VCu7Ge2 (I4/mmm)

VCu7Ge2 was built from VPt7Ge2 (I4/mmm; itself a constructed crystal) by replacing Pt by Cu.

How was it computed?
The geometry is from PBEsol (VASP, 500 eV cutoff) under symmetry constraints. Values from the machine-learned potential MACE-MPA-0 follow a separate relaxation.

Computing times, on virtual CPUs of a shared Intel Xeon server
Method | k-points | One run
PBEsol (VASP) | 8×8×8 | not given
MACE-MPA-0 | n/a | under 1 s on 1 CPU
PBEsol+DMFT (w2dynamics) | 10×10×10 | 7.7 min on 16 CPUs
One run is the wall time to compute the 10-atom cell from scratch, at fixed geometry with those k-points, plus any analysis of its bands, orbitals and charges, which differs between methods. DMFT's k-points and times are for primitive cells, which can have fewer atoms, and one run covers its bands and all the iterations of its loop.

A machine-learned potential finds that this structure, once disturbed, distorts and gains at least 88 meV per atom. The density of states is a broadened average over interpolated bands, and can be 20% or more from the value at the Fermi level itself. The spins were started parallel, and another order may lie lower.

Where are the atoms?
The crystal is tetragonal (I4/mmm). Its primitive cell in POSCAR format:
VCu7Ge2
1.0
0 -3.7628 0
-3.7628 0 0
1.8814 -1.8814 -9.7031
V Ge Cu
1 2 7
Direct
0 0 0
0.3292 0.6708 0.3417
0.6708 0.3292 0.6583
0.5 0.5 0
0.75 0.75 0.5
0.25 0.25 0.5
0.5908 0.9092 0.8184
0.4092 0.0908 0.1816
0.0908 0.4092 0.8184
0.9092 0.5908 0.1816

What is known of its stability?
At 0 K, MACE-MPA-0 finds almost no stiffness against one strain. In PBEsol it is unstable against its elements.

What does the calculation predict?
Property | Method and value
Formation energy (eV/atom) | PBEsol gives 0.225, MACE-MPA-0 gives 0.190
Spin moment per atom (μB) | PBEsol gives 0.27
Volume per atom (Å³) | PBEsol gives 13.74, MACE-MPA-0 gives 14.42
Density of states at E_F (states/eV per atom) | PBEsol gives 0.59

It has no band gap in PBEsol, and the states at the Fermi level are mainly V d and Cu d. Dynamical mean-field theory (PBEsol+DMFT in w2dynamics; U = 4.9 eV and J = 0.64 eV on V d) describes the paramagnet at 600 K. Such results depend on U and J. The paramagnet is a bad metal, in which d electrons of V scatter too strongly to form quasiparticles, so it has no mass enhancement. It has unscreened d moments of up to 2.9 μB.